Relaxed structures from a DFT study of Rh(acac)3 adsorbed on Rh(211)

They can include metastable forms and reference structures, such as a clean host or a free molecule. Learned potentials proposed many of the starting structures, and made any amorphous part.

A slab (C15H21O6Rh121), relaxed in rev-vdW-DF2 with the first 60 atoms held:
163
Lattice="13.4753 0 0 -2.6951 13.2031 0 0 0 30" pbc="T T F"
Rh 6.738 0 6
Rh -0.27 1.32 6
Rh 6.199 2.641 6
Rh -0.808 3.961 6
Rh 5.66 5.281 6
Rh -1.347 6.601 6
Rh 5.121 7.922 6
Rh -1.887 9.242 6
Rh 4.582 10.562 6
Rh -2.426 11.883 6
Rh 2.156 0.44 6.778
Rh 8.624 1.76 6.778
Rh 1.617 3.081 6.778
Rh 8.085 4.401 6.778
Rh 1.078 5.721 6.778
Rh 7.546 7.042 6.778
Rh 0.539 8.362 6.778
Rh 7.007 9.682 6.778
Rh 0 11.002 6.778
Rh 6.468 12.323 6.778
Rh 11.05 0.88 7.556
Rh 4.043 2.2 7.556
Rh 10.511 3.521 7.556
Rh 3.504 4.841 7.556
Rh 9.972 6.161 7.556
Rh 2.965 7.482 7.556
Rh 9.433 8.802 7.556
Rh 2.426 10.122 7.556
Rh 8.894 11.443 7.556
Rh 1.887 12.763 7.556
Rh 0 0 8.334
Rh 6.468 1.32 8.334
Rh -0.539 2.641 8.334
Rh 5.929 3.961 8.334
Rh -1.078 5.281 8.334
Rh 5.39 6.601 8.334
Rh -1.617 7.922 8.334
Rh 4.851 9.242 8.334
Rh -2.156 10.562 8.334
Rh 4.312 11.883 8.334
Rh 8.894 0.44 9.112
Rh 1.887 1.76 9.112
Rh 8.355 3.081 9.112
Rh 1.347 4.401 9.112
Rh 7.816 5.721 9.112
Rh 0.808 7.042 9.112
Rh 7.277 8.362 9.112
Rh 0.27 9.682 9.112
Rh 6.738 11.002 9.112
Rh -0.269 12.323 9.112
Rh 4.312 0.88 9.89
Rh 10.78 2.2 9.89
Rh 3.773 3.521 9.89
Rh 10.241 4.841 9.89
Rh 3.234 6.161 9.89
Rh 9.702 7.482 9.89
Rh 2.695 8.802 9.89
Rh 9.163 10.122 9.89
Rh 2.156 11.443 9.89
Rh 8.624 12.763 9.89
Rh 6.18 2.638 10.649
Rh 13.184 1.321 10.651
Rh 12.642 3.959 10.652
Rh 5.642 5.279 10.654
Rh 12.105 6.599 10.659
Rh 5.109 7.921 10.652
Rh 11.567 9.235 10.661
Rh 4.566 10.559 10.655
Rh 11.027 11.875 10.654
Rh 4.025 13.198 10.653
Rh 2.127 0.434 11.383
Rh 8.593 1.751 11.391
Rh 1.581 3.076 11.39
Rh 8.052 4.403 11.397
Rh 1.045 5.716 11.392
Rh 7.527 7.045 11.401
Rh 0.512 8.355 11.39
Rh 6.986 9.675 11.418
Rh -0.033 10.995 11.391
Rh 6.444 12.307 11.408
Rh 11.047 0.87 12.193
Rh 4.042 2.2 12.173
Rh 10.504 3.519 12.186
Rh 3.5 4.842 12.174
Rh 9.97 6.178 12.189
Rh 2.967 7.485 12.176
Rh 9.427 8.825 12.218
Rh 2.417 10.123 12.176
Rh 8.89 11.456 12.213
Rh 1.883 12.761 12.173
Rh 0.015 0.007 12.994
Rh 6.453 1.325 13.031
Rh -0.535 2.645 13.037
Rh 5.917 3.961 13.036
Rh -1.077 5.29 13.036
Rh 5.385 6.605 13.022
Rh 11.855 7.926 13.042
Rh 4.845 9.245 13.022
Rh 11.298 10.556 13.04
Rh 4.308 11.885 13.047
Rh 8.855 0.452 13.69
Rh 1.88 1.764 13.683
Rh 8.321 3.063 13.689
Rh 1.337 4.401 13.693
Rh 7.797 5.687 13.672
Rh 0.795 7.042 13.693
Rh 0.248 9.682 13.694
Rh 6.708 11.021 13.7
Rh -0.278 12.318 13.686
Rh 7.256 8.351 13.768
Rh 4.252 0.869 14.412
Rh 10.702 2.213 14.402
Rh 3.717 3.51 14.413
Rh 10.195 4.796 14.406
Rh 3.173 6.149 14.412
Rh 2.631 8.794 14.413
Rh 2.099 11.43 14.413
Rh 9.634 7.416 14.497
Rh 9.164 10.153 14.501
Rh 8.643 12.82 14.505
H -1.545 12.596 15.817
C 7.232 8.334 15.907
H 5.136 8.848 16.038
H 5.466 7.094 16.127
O 7.649 9.64 16.079
H 0.386 0.98 16.167
H 7.823 6.271 16.216
C 8.243 7.287 16.178
C 9.836 12.47 16.3
C 5.832 8.089 16.429
O 9.894 11.116 16.353
C -2.292 13.119 16.441
C 11.343 0.008 16.648
H 11.477 1.097 16.724
H 8.204 0.029 16.753
H 9.92 5.293 16.758
C 9.494 7.432 16.885
H 9.189 1.443 17.182
H 11.331 6.337 17.159
C 10.252 6.194 17.31
O 9.953 8.519 17.429
C 7.488 12.727 17.351
C 8.969 0.402 17.455
H 5.85 8.157 17.53
H -1.976 13.013 17.495
Rh 8.758 10.115 17.694
O 7.418 11.61 17.948
H 10.08 6.022 18.388
H 8.549 0.344 18.469
O 7.639 8.99 18.915
O 9.982 10.774 19.145
C 7.927 8.826 20.155
C 9.927 10.335 20.345
H 6.987 6.913 20.366
H 5.965 8.284 20.819
C 6.99 7.889 20.874
C 8.987 9.421 20.854
H -1.492 10.588 20.866
H 10.962 11.985 21.236
C 10.997 10.886 21.252
H 7.269 7.751 21.924
H 9.086 9.155 21.904
H 10.89 10.532 22.283

A slab (C15H21O6Rh121), relaxed in rev-vdW-DF2 with the first 60 atoms held:
163
Lattice="13.4753 0 0 -2.6951 13.2031 0 0 0 30" pbc="T T F"
Rh 6.738 0 6
Rh -0.27 1.32 6
Rh 6.199 2.641 6
Rh -0.808 3.961 6
Rh 5.66 5.281 6
Rh -1.347 6.601 6
Rh 5.121 7.922 6
Rh -1.887 9.242 6
Rh 4.582 10.562 6
Rh -2.426 11.883 6
Rh 2.156 0.44 6.778
Rh 8.624 1.76 6.778
Rh 1.617 3.081 6.778
Rh 8.085 4.401 6.778
Rh 1.078 5.721 6.778
Rh 7.546 7.042 6.778
Rh 0.539 8.362 6.778
Rh 7.007 9.682 6.778
Rh 0 11.002 6.778
Rh 6.468 12.323 6.778
Rh 11.05 0.88 7.556
Rh 4.043 2.2 7.556
Rh 10.511 3.521 7.556
Rh 3.504 4.841 7.556
Rh 9.972 6.161 7.556
Rh 2.965 7.482 7.556
Rh 9.433 8.802 7.556
Rh 2.426 10.122 7.556
Rh 8.894 11.443 7.556
Rh 1.887 12.763 7.556
Rh 0 0 8.334
Rh 6.468 1.32 8.334
Rh -0.539 2.641 8.334
Rh 5.929 3.961 8.334
Rh -1.078 5.281 8.334
Rh 5.39 6.601 8.334
Rh -1.617 7.922 8.334
Rh 4.851 9.242 8.334
Rh -2.156 10.562 8.334
Rh 4.312 11.883 8.334
Rh 8.894 0.44 9.112
Rh 1.887 1.76 9.112
Rh 8.355 3.081 9.112
Rh 1.347 4.401 9.112
Rh 7.816 5.721 9.112
Rh 0.808 7.042 9.112
Rh 7.277 8.362 9.112
Rh 0.27 9.682 9.112
Rh 6.738 11.002 9.112
Rh -0.269 12.323 9.112
Rh 4.312 0.88 9.89
Rh 10.78 2.2 9.89
Rh 3.773 3.521 9.89
Rh 10.241 4.841 9.89
Rh 3.234 6.161 9.89
Rh 9.702 7.482 9.89
Rh 2.695 8.802 9.89
Rh 9.163 10.122 9.89
Rh 2.156 11.443 9.89
Rh 8.624 12.763 9.89
Rh 6.175 2.636 10.649
Rh 11.57 9.237 10.65
Rh 13.189 1.315 10.654
Rh 12.65 3.956 10.653
Rh 5.63 5.28 10.655
Rh 12.111 6.596 10.654
Rh 5.097 7.918 10.659
Rh 4.558 10.557 10.653
Rh 11.03 11.879 10.656
Rh 4.021 13.195 10.655
Rh 2.128 0.433 11.396
Rh 8.598 1.754 11.387
Rh 1.596 3.074 11.397
Rh 8.05 4.393 11.392
Rh 1.057 5.708 11.395
Rh 7.515 7.035 11.393
Rh 0.511 8.353 11.392
Rh 6.972 9.674 11.393
Rh -0.033 10.999 11.393
Rh 6.433 12.314 11.392
Rh 11.05 0.88 12.175
Rh 4.042 2.196 12.2
Rh 10.514 3.521 12.175
Rh 3.507 4.84 12.24
Rh 9.97 6.16 12.176
Rh 2.97 7.462 12.2
Rh 9.431 8.803 12.177
Rh 2.42 10.125 12.187
Rh 8.887 11.443 12.175
Rh 1.878 12.784 12.202
Rh 0.001 0.003 13.049
Rh 6.478 1.327 12.999
Rh -0.534 2.641 13.042
Rh 5.939 3.972 13.012
Rh -1.078 5.278 13.035
Rh 5.399 6.607 13.039
Rh 11.851 7.919 13.037
Rh 4.854 9.244 13.037
Rh 11.304 10.556 13.033
Rh 4.312 11.89 13.042
Rh 8.89 0.438 13.688
Rh 1.863 1.75 13.693
Rh 8.356 3.083 13.69
Rh 1.342 4.38 13.686
Rh 7.812 5.722 13.697
Rh 0.78 7.053 13.675
Rh 7.268 8.362 13.697
Rh 0.235 9.681 13.691
Rh 6.725 11.002 13.696
Rh -0.298 12.302 13.689
Rh 10.729 2.188 14.413
Rh 10.189 4.831 14.415
Rh 9.646 7.471 14.415
Rh 2.623 8.818 14.401
Rh 9.104 10.113 14.415
Rh 2.084 11.406 14.408
Rh 8.57 12.75 14.414
Rh 4.294 0.869 14.516
Rh 3.759 3.505 14.452
Rh 3.153 6.162 14.506
H 7.076 2.481 15.758
H 7.001 0.752 16.218
H -0.283 5.333 16.24
H 0.281 7.041 16.186
C 5.104 1.795 16.28
O 4.588 3.074 16.308
C 6.597 1.751 16.436
H 6.008 7.122 16.465
H 2.57 7.577 16.648
H -1.41 12.914 16.633
C 4.278 0.689 16.685
C 0.372 6.077 16.714
C 2.877 6.522 16.7
H 4.762 8.359 16.737
C 1.79 5.58 16.778
H 2.085 12.928 16.843
O 1.911 4.333 17.031
C 5.201 7.44 17.147
H -0.052 11.867 17.09
C 2.986 0.786 17.322
C 4.191 6.332 17.257
C -0.596 12.78 17.367
H 6.846 2.04 17.471
H 0.029 6.217 17.756
O 2.536 1.823 17.902
O 4.581 5.303 17.899
Rh 3.531 3.589 17.957
H 5.652 7.628 18.132
H -1.054 12.681 18.361
O 5.053 2.769 18.973
O 2.524 4.175 19.593
C 5.114 2.781 20.253
H 7.243 2.634 20.411
H 6.398 1.08 20.462
C 6.352 2.124 20.807
C 2.964 3.969 20.779
C 4.164 3.328 21.128
H 1.848 5.55 21.695
H 1.088 3.956 21.806
H 6.379 2.145 21.902
C 2.052 4.483 21.863
H 4.38 3.246 22.192
H 2.48 4.346 22.862

A slab (C15H21O6Rh121), relaxed in rev-vdW-DF2 with the first 60 atoms held:
163
Lattice="13.4753 0 0 -2.6951 13.2031 0 0 0 30" pbc="T T F"
Rh 6.738 0 6
Rh -0.27 1.32 6
Rh 6.199 2.641 6
Rh -0.808 3.961 6
Rh 5.66 5.281 6
Rh -1.347 6.601 6
Rh 5.121 7.922 6
Rh -1.887 9.242 6
Rh 4.582 10.562 6
Rh -2.426 11.883 6
Rh 2.156 0.44 6.778
Rh 8.624 1.76 6.778
Rh 1.617 3.081 6.778
Rh 8.085 4.401 6.778
Rh 1.078 5.721 6.778
Rh 7.546 7.042 6.778
Rh 0.539 8.362 6.778
Rh 7.007 9.682 6.778
Rh 0 11.002 6.778
Rh 6.468 12.323 6.778
Rh 11.05 0.88 7.556
Rh 4.043 2.2 7.556
Rh 10.511 3.521 7.556
Rh 3.504 4.841 7.556
Rh 9.972 6.161 7.556
Rh 2.965 7.482 7.556
Rh 9.433 8.802 7.556
Rh 2.426 10.122 7.556
Rh 8.894 11.443 7.556
Rh 1.887 12.763 7.556
Rh 0 0 8.334
Rh 6.468 1.32 8.334
Rh -0.539 2.641 8.334
Rh 5.929 3.961 8.334
Rh -1.078 5.281 8.334
Rh 5.39 6.601 8.334
Rh -1.617 7.922 8.334
Rh 4.851 9.242 8.334
Rh -2.156 10.562 8.334
Rh 4.312 11.883 8.334
Rh 8.894 0.44 9.112
Rh 1.887 1.76 9.112
Rh 8.355 3.081 9.112
Rh 1.347 4.401 9.112
Rh 7.816 5.721 9.112
Rh 0.808 7.042 9.112
Rh 7.277 8.362 9.112
Rh 0.27 9.682 9.112
Rh 6.738 11.002 9.112
Rh -0.269 12.323 9.112
Rh 4.312 0.88 9.89
Rh 10.78 2.2 9.89
Rh 3.773 3.521 9.89
Rh 10.241 4.841 9.89
Rh 3.234 6.161 9.89
Rh 9.702 7.482 9.89
Rh 2.695 8.802 9.89
Rh 9.163 10.122 9.89
Rh 2.156 11.443 9.89
Rh 8.624 12.763 9.89
Rh 13.191 1.315 10.633
Rh 12.645 3.964 10.645
Rh 12.11 6.602 10.647
Rh 11.57 9.234 10.646
Rh 11.031 11.875 10.637
Rh 6.173 2.633 10.666
Rh 5.64 5.274 10.654
Rh 5.101 7.92 10.653
Rh 4.569 10.561 10.659
Rh 4.026 13.198 10.664
Rh 2.122 0.43 11.419
Rh 8.59 1.75 11.403
Rh 1.591 3.069 11.397
Rh 8.054 4.385 11.401
Rh 1.047 5.724 11.388
Rh 7.513 7.031 11.395
Rh 0.505 8.372 11.414
Rh 6.98 9.678 11.396
Rh -0.025 10.988 11.39
Rh 6.446 12.319 11.4
Rh 11.049 0.881 12.184
Rh 4.03 2.168 12.232
Rh 10.511 3.501 12.197
Rh 3.509 4.832 12.174
Rh 9.969 6.152 12.176
Rh 2.964 7.499 12.177
Rh 9.425 8.8 12.18
Rh 2.421 10.135 12.187
Rh 8.886 11.45 12.194
Rh 1.87 12.761 12.199
Rh -0.541 2.655 12.976
Rh 5.929 3.957 13.04
Rh -1.08 5.293 13.025
Rh 5.395 6.604 13.039
Rh 11.853 7.918 13.017
Rh 4.859 9.256 13.04
Rh 11.296 10.54 12.978
Rh 4.323 11.888 13.039
Rh 10.757 13.197 12.966
Rh 6.464 1.31 13.052
Rh 8.899 0.438 13.715
Rh 1.831 1.772 13.732
Rh 8.365 3.063 13.709
Rh 1.34 4.428 13.677
Rh 7.801 5.71 13.695
Rh 0.798 7.051 13.691
Rh 7.265 8.358 13.693
Rh 6.738 11.013 13.706
Rh -0.332 12.3 13.673
Rh 0.257 9.709 13.806
Rh 3.721 3.539 14.42
Rh 10.184 4.838 14.414
Rh 3.189 6.154 14.408
Rh 9.645 7.459 14.415
Rh 2.675 8.759 14.413
Rh 9.114 10.086 14.424
Rh 4.195 0.871 14.504
Rh 10.806 2.201 14.469
Rh 2.146 11.457 14.485
Rh 8.642 12.739 14.513
O -1.085 11.556 15.494
O 0.846 1.418 15.656
H 0.519 4.035 15.684
C -0.241 10.471 15.778
H -1.832 9.006 15.877
C -0.274 2.035 15.98
C 11.991 1.315 16.247
C 1.096 10.854 16.275
C -0.157 3.477 16.369
H 12.349 3.993 16.39
O 3.528 0.121 16.456
C -0.955 9.323 16.465
C 1.601 12.187 16.502
H -0.284 8.458 16.578
H 11.188 1.92 16.714
C 9.272 13.113 16.684
H 1.636 10.05 16.79
Rh -1.218 13.044 16.87
H 7.093 13.033 16.866
H 6.083 0.065 17.033
O 10.334 12.486 17.125
H 3.515 11.501 17.262
H 7.949 11.524 17.316
C 2.843 12.366 17.345
C 7.993 12.621 17.345
H 0.323 3.505 17.363
H -1.302 9.653 17.458
O 1.379 1.359 18.203
O -0.663 11.708 18.247
H 2.546 12.497 18.402
H 8.013 12.935 18.405
C 1.706 1.244 19.434
C -0.448 12.005 19.477
H 2.251 3.289 19.748
H 0.891 10.378 19.863
C 2.123 0.063 20.071
C 1.613 2.526 20.22
H 0.579 2.902 20.19
H -0.798 10.051 20.282
C -0.013 10.822 20.305
H 2.362 0.132 21.13
H 1.918 2.395 21.264
H 0.19 11.101 21.345

A slab (C15H21O6Rh121), relaxed in rev-vdW-DF2 with the first 60 atoms held:
163
Lattice="13.4753 0 0 -2.6951 13.2031 0 0 0 30" pbc="T T F"
Rh 6.738 0 6
Rh -0.27 1.32 6
Rh 6.199 2.641 6
Rh -0.808 3.961 6
Rh 5.66 5.281 6
Rh -1.347 6.601 6
Rh 5.121 7.922 6
Rh -1.887 9.242 6
Rh 4.582 10.562 6
Rh -2.426 11.883 6
Rh 2.156 0.44 6.778
Rh 8.624 1.76 6.778
Rh 1.617 3.081 6.778
Rh 8.085 4.401 6.778
Rh 1.078 5.721 6.778
Rh 7.546 7.042 6.778
Rh 0.539 8.362 6.778
Rh 7.007 9.682 6.778
Rh 0 11.002 6.778
Rh 6.468 12.323 6.778
Rh 11.05 0.88 7.556
Rh 4.043 2.2 7.556
Rh 10.511 3.521 7.556
Rh 3.504 4.841 7.556
Rh 9.972 6.161 7.556
Rh 2.965 7.482 7.556
Rh 9.433 8.802 7.556
Rh 2.426 10.122 7.556
Rh 8.894 11.443 7.556
Rh 1.887 12.763 7.556
Rh 0 0 8.334
Rh 6.468 1.32 8.334
Rh -0.539 2.641 8.334
Rh 5.929 3.961 8.334
Rh -1.078 5.281 8.334
Rh 5.39 6.601 8.334
Rh -1.617 7.922 8.334
Rh 4.851 9.242 8.334
Rh -2.156 10.562 8.334
Rh 4.312 11.883 8.334
Rh 8.894 0.44 9.112
Rh 1.887 1.76 9.112
Rh 8.355 3.081 9.112
Rh 1.347 4.401 9.112
Rh 7.816 5.721 9.112
Rh 0.808 7.042 9.112
Rh 7.277 8.362 9.112
Rh 0.27 9.682 9.112
Rh 6.738 11.002 9.112
Rh -0.269 12.323 9.112
Rh 4.312 0.88 9.89
Rh 10.78 2.2 9.89
Rh 3.773 3.521 9.89
Rh 10.241 4.841 9.89
Rh 3.234 6.161 9.89
Rh 9.702 7.482 9.89
Rh 2.695 8.802 9.89
Rh 9.163 10.122 9.89
Rh 2.156 11.443 9.89
Rh 8.624 12.763 9.89
Rh 12.108 6.598 10.648
Rh 13.188 1.319 10.653
Rh 6.17 2.633 10.656
Rh 12.648 3.956 10.654
Rh 5.636 5.28 10.652
Rh 5.097 7.919 10.651
Rh 11.571 9.241 10.653
Rh 4.56 10.557 10.657
Rh 11.033 11.88 10.653
Rh 4.019 13.194 10.657
Rh 2.136 0.44 11.396
Rh 8.588 1.752 11.393
Rh 1.595 3.073 11.397
Rh 8.056 4.394 11.385
Rh 1.047 5.712 11.391
Rh 7.511 7.035 11.391
Rh 0.507 8.358 11.39
Rh 6.973 9.675 11.393
Rh -0.023 11.007 11.396
Rh 6.444 12.316 11.389
Rh 11.049 0.88 12.176
Rh 4.047 2.19 12.248
Rh 10.507 3.519 12.173
Rh 3.502 4.825 12.195
Rh 9.971 6.161 12.173
Rh 2.959 7.481 12.181
Rh 9.427 8.803 12.174
Rh 2.419 10.144 12.193
Rh 8.895 11.445 12.176
Rh 1.893 12.767 12.227
Rh 13.47 0.007 13.035
Rh 6.47 1.317 13.025
Rh -0.54 2.645 13.047
Rh 5.94 3.965 12.995
Rh 12.381 5.286 13.03
Rh 5.393 6.605 13.034
Rh 11.844 7.922 13.032
Rh 4.854 9.248 13.038
Rh -2.157 10.566 13.035
Rh 4.329 11.89 13.026
Rh 8.89 0.441 13.698
Rh 1.851 1.763 13.694
Rh 8.353 3.078 13.689
Rh 1.307 4.413 13.686
Rh 7.81 5.724 13.684
Rh 0.775 7.033 13.689
Rh 7.266 8.362 13.695
Rh 0.242 9.652 13.672
Rh 6.732 11.004 13.695
Rh -0.294 12.345 13.669
Rh 10.728 2.189 14.414
Rh 10.184 4.831 14.412
Rh 3.15 6.174 14.398
Rh 9.645 7.472 14.413
Rh 2.632 8.759 14.399
Rh 9.111 10.111 14.413
Rh 8.572 12.751 14.416
Rh 4.278 0.862 14.536
Rh 3.755 3.565 14.496
Rh 2.107 11.374 14.512
H 7 3.851 15.806
H -0.993 11.232 16.117
O 5.204 2.013 16.233
H 5.982 5.261 16.24
H 5.465 11.705 16.183
C 4.954 3.353 16.256
C 1.102 11.689 16.39
O 0.881 13.038 16.388
C 6.178 4.2 16.454
H 0.018 9.813 16.524
C 2.415 11.16 16.65
H 0.582 3.135 16.673
C 3.658 3.852 16.652
C -0.133 10.887 16.711
H 3.573 4.94 16.784
H 2.485 10.079 16.822
H 4.855 10.187 16.867
C 4.918 11.269 17.042
H 1.216 4.74 17.091
C 3.563 11.903 17.114
C 2.615 3.103 17.3
C 1.231 3.681 17.379
H 6.503 4.084 17.503
O 3.518 13.065 17.628
Rh 4.508 0.934 17.792
H -0.371 11.043 17.779
O 2.779 1.979 17.871
H 5.494 11.494 17.95
H 0.82 3.541 18.388
O 5.432 2.183 19.059
O 1.11 12.913 19.217
C 5.431 1.999 20.327
C 1.339 13.112 20.462
H 7.268 2.99 20.787
H 5.843 4.037 20.84
C 4.788 0.956 21.016
C 6.213 3.033 21.094
H 1.071 11.083 21.093
H -0.379 12.089 21.223
C 0.711 12.085 21.369
H 4.886 0.962 22.1
H 6.146 2.884 22.178
H 0.935 12.273 22.425
